Relaxed structures: P63mc GaN(11-20) on C2/c Y2MoO6(100)

2 cells of GaN(11-20) on 1 of Y2MoO6(100), with [0001] along [001]; the film is strained by +2.9% and −0.4% in the plane and −0.5% along its normal. The learned potential PET-MAD placed the film on the substrate, for up to three pairs of terminations. DFT then relaxed up to 6 Å on each side of the interface, with the rest of the substrate held and the rest of the film rigid, and the same atoms of each slab alone.

The interface (48 Ga, 12 Mo, 48 N, 72 O and 24 Y atoms), relaxed in r2SCAN+rVV10:
204
Lattice="5.3349 0 0 0 10.9804 0 0 0 56" pbc="T T F"
O 3.603 5.005 7.235
O 0.936 5.978 7.237
O 0.017 2.882 7.333
O 2.686 8.1 7.333
Mo 4.388 4.005 8.348
Mo 1.724 6.979 8.348
Y 1.41 1.5 8.525
Y 4.078 9.481 8.525
O 3.019 3.053 9.142
O 0.352 7.928 9.143
O 0.258 10.813 9.346
O 2.925 0.168 9.352
O 5.158 5.09 9.614
O 2.49 5.893 9.615
O 0.397 2.539 9.972
O 3.063 8.442 9.971
Y 4.227 1.208 10.924
Y 1.598 4.097 10.88
Y 4.266 6.885 10.878
Y 1.561 9.774 10.921
O 2.837 2.594 12.025
O 0.168 8.388 12.024
O 3.375 5.149 12.151
O 0.707 5.832 12.151
O 0.273 0.193 12.305
O 2.94 10.788 12.305
O 0.076 3.07 12.549
O 2.744 7.911 12.549
Mo 4.012 3.936 13.302
Mo 1.344 7.044 13.302
Y 1.73 1.275 13.526
Y 4.397 9.706 13.526
O 2.785 3.242 14.462
O 0.117 7.738 14.462
O 4.827 4.932 14.561
O 2.159 6.049 14.561
O 3.52 0.559 15.01
O 0.852 10.422 15.01
O 0.227 2.248 15.108
O 2.895 8.732 15.108
Y 1.282 4.216 16.045
Y 3.95 6.765 16.045
Mo 4.335 1.554 16.269
Mo 1.667 9.427 16.269
O 2.936 2.421 17.022
O 0.268 8.56 17.022
O 2.734 5.289 17.238
O 0.066 5.691 17.238
O 4.976 0.342 17.419
O 2.309 10.639 17.419
O 0.18 2.897 17.527
O 2.848 8.083 17.527
Y 1.448 1.484 18.657
Y 4.116 4.308 18.657
Y 1.448 6.672 18.657
Y 4.116 9.496 18.657
O 2.717 2.897 19.787
O 0.049 8.083 19.787
O 3.255 0.342 19.895
O 0.588 10.639 19.895
O 0.163 5.289 20.076
O 2.831 5.691 20.076
O 5.296 2.421 20.293
O 2.629 8.56 20.293
Mo 3.897 1.554 21.046
Mo 1.23 9.427 21.046
Y 1.615 4.216 21.27
Y 4.282 6.765 21.27
O 2.67 2.248 22.206
O 0.002 8.732 22.206
O 4.712 0.559 22.304
O 2.045 10.422 22.304
O 3.405 4.932 22.754
O 0.738 6.049 22.754
O 0.113 3.242 22.852
O 2.78 7.738 22.852
Y 1.167 1.275 23.789
Y 3.835 9.706 23.789
Mo 4.22 3.936 24.012
Mo 1.553 7.044 24.012
O 0.117 7.896 24.712
O 2.822 3.072 24.767
O 2.604 0.195 25.024
O 5.265 10.806 25.008
O 4.928 5.151 25.11
O 2.235 5.814 25.099
O 0.051 2.584 25.258
O 2.652 8.369 25.32
Y 4.047 6.924 26.335
Y 4.002 1.192 26.421
Y 1.353 4.072 26.372
Y 1.237 9.784 26.416
O 4.928 8.586 27.285
O 3.326 5.032 27.414
O 2.581 2.622 27.506
O 0.652 6.011 27.555
O 5.261 2.985 27.918
O 2.577 10.79 27.945
O 5.283 0.196 28.014
Mo 3.853 3.852 28.711
O 2.235 7.852 28.847
Y 1.449 1.46 28.918
Y 4.051 9.587 28.93
Mo 1.053 6.6 29.214
O 1.989 4.939 29.614
O 4.836 4.921 29.626
O 4.842 7.522 29.767
O 3.508 2.386 29.963
N 0.965 1.231 31.285
N 3.679 10.462 31.282
Ga 4.351 1.325 31.352
N 1.12 6.641 31.427
Ga 4.538 6.664 31.537
Ga 1.917 4.933 31.564
Ga 1.838 10.581 31.642
N 3.716 5.053 31.796
Ga 1.736 2.146 32.92
Ga 1.803 7.637 32.907
N 1.059 9.468 32.938
Ga 4.411 9.538 32.886
N 3.712 2.143 32.978
N 1.075 3.924 32.984
N 3.765 7.742 32.957
Ga 4.451 3.963 33.051
N 1.07 1.218 34.526
Ga 4.418 1.228 34.544
N 1.097 6.724 34.512
Ga 4.434 6.729 34.534
N 3.738 10.389 34.528
Ga 1.794 4.886 34.557
N 3.764 4.899 34.645
Ga 1.758 10.38 34.575
Ga 1.766 2.141 36.117
N 3.749 2.138 36.129
N 1.088 3.964 36.13
Ga 1.766 7.621 36.112
N 3.751 7.641 36.123
N 1.075 9.453 36.124
Ga 4.423 9.463 36.112
Ga 4.445 3.965 36.16
N 1.082 1.225 37.706
Ga 4.434 1.226 37.704
Ga 1.765 4.886 37.706
N 3.75 4.887 37.704
N 1.082 6.715 37.706
Ga 4.434 6.716 37.704
Ga 1.765 10.376 37.706
N 3.75 10.377 37.704
Ga 1.765 2.141 39.289
N 3.75 2.142 39.288
N 1.082 3.97 39.289
Ga 4.434 3.971 39.288
Ga 1.765 7.631 39.289
N 3.75 7.632 39.288
N 1.082 9.46 39.289
Ga 4.434 9.461 39.288
N 1.082 1.225 40.873
Ga 4.434 1.226 40.871
Ga 1.765 4.886 40.873
N 3.75 4.887 40.871
N 1.082 6.715 40.873
Ga 4.434 6.716 40.871
Ga 1.765 10.376 40.873
N 3.75 10.377 40.871
Ga 1.765 2.141 42.456
N 3.75 2.142 42.455
N 1.082 3.97 42.456
Ga 4.434 3.971 42.455
Ga 1.765 7.631 42.456
N 3.75 7.632 42.455
N 1.082 9.46 42.456
Ga 4.434 9.461 42.455
N 1.082 1.225 44.04
Ga 4.434 1.226 44.038
Ga 1.765 4.886 44.04
N 3.75 4.887 44.038
N 1.082 6.715 44.04
Ga 4.434 6.716 44.038
Ga 1.765 10.376 44.04
N 3.75 10.377 44.038
Ga 1.772 2.148 45.596
N 3.758 2.131 45.624
N 1.09 3.979 45.624
Ga 4.439 3.963 45.596
Ga 1.772 7.638 45.596
N 3.758 7.621 45.624
N 1.09 9.469 45.624
Ga 4.439 9.453 45.596
N 1.08 1.224 47.21
Ga 4.433 1.204 47.246
Ga 1.764 4.905 47.246
N 3.747 4.885 47.21
N 1.08 6.715 47.21
Ga 4.433 6.695 47.246
Ga 1.764 10.396 47.246
N 3.747 10.376 47.21
Ga 1.897 2.337 48.55
Ga 4.565 3.773 48.55
Ga 1.897 7.827 48.55
Ga 4.565 9.264 48.55
N 3.714 2.142 48.765
N 1.046 3.97 48.766
N 3.714 7.632 48.765
N 1.046 9.461 48.766

The strained slab of P63mc GaN(11-20) alone (48 Ga and 48 N atoms), relaxed in r2SCAN+rVV10:
96
Lattice="5.3349 0 0 0 10.9804 0 0 0 30.72" pbc="T T F"
N 1.026 1.232 6.679
N 3.694 4.904 6.679
N 1.026 6.722 6.679
N 3.694 10.394 6.679
Ga 4.543 1.047 6.885
Ga 1.876 5.089 6.886
Ga 4.543 6.537 6.885
Ga 1.876 10.579 6.886
Ga 1.739 2.171 8.194
N 3.72 2.157 8.23
N 1.053 3.978 8.231
Ga 4.407 3.965 8.194
N 3.72 7.647 8.23
Ga 1.739 7.661 8.194
N 1.053 9.469 8.231
Ga 4.407 9.455 8.194
N 1.065 1.245 9.823
Ga 4.413 1.232 9.84
Ga 1.746 4.904 9.84
N 3.732 4.891 9.822
N 1.065 6.735 9.823
Ga 4.413 6.722 9.84
Ga 1.746 10.394 9.84
N 3.732 10.381 9.822
Ga 1.743 2.152 11.399
N 3.727 2.156 11.404
N 1.059 3.979 11.405
Ga 4.41 3.984 11.399
Ga 1.743 7.642 11.399
N 3.727 7.646 11.404
N 1.059 9.47 11.405
Ga 4.41 9.474 11.399
N 1.061 1.237 12.982
Ga 4.412 1.238 12.981
Ga 1.744 4.898 12.982
N 3.729 4.899 12.981
N 1.061 6.727 12.982
Ga 4.412 6.728 12.981
Ga 1.744 10.388 12.982
N 3.729 10.39 12.981
Ga 1.744 2.153 14.566
N 3.729 2.154 14.564
N 1.061 3.982 14.566
Ga 4.412 3.983 14.565
Ga 1.744 7.643 14.566
N 3.729 7.644 14.564
N 1.061 9.472 14.566
Ga 4.412 9.473 14.565
N 1.061 1.237 16.149
Ga 4.412 1.238 16.148
Ga 1.744 4.898 16.149
N 3.729 4.899 16.148
N 1.061 6.727 16.149
Ga 4.412 6.728 16.148
Ga 1.744 10.388 16.149
N 3.729 10.39 16.148
Ga 1.744 2.153 17.733
N 3.729 2.154 17.732
N 1.061 3.982 17.733
Ga 4.412 3.983 17.732
Ga 1.744 7.643 17.733
N 3.729 7.644 17.732
N 1.061 9.472 17.733
Ga 4.412 9.473 17.732
N 1.061 1.237 19.316
Ga 4.412 1.238 19.315
Ga 1.744 4.898 19.316
N 3.729 4.899 19.315
N 1.061 6.727 19.316
Ga 4.412 6.728 19.315
Ga 1.744 10.388 19.316
N 3.729 10.39 19.315
N 3.737 2.143 20.901
Ga 1.751 2.161 20.873
N 1.069 3.991 20.901
Ga 4.418 3.975 20.872
N 3.737 7.634 20.901
Ga 1.751 7.651 20.873
N 1.069 9.481 20.901
Ga 4.418 9.465 20.872
N 1.059 1.237 22.486
Ga 4.412 1.217 22.523
Ga 1.743 4.918 22.522
N 3.726 4.898 22.487
N 1.059 6.727 22.486
Ga 4.412 6.707 22.523
Ga 1.743 10.408 22.522
N 3.726 10.388 22.487
Ga 1.876 2.35 23.827
Ga 4.544 3.786 23.827
Ga 1.876 7.84 23.827
Ga 4.544 9.276 23.827
N 3.693 2.154 24.041
N 1.025 3.983 24.043
N 3.693 7.644 24.041
N 1.025 9.473 24.043
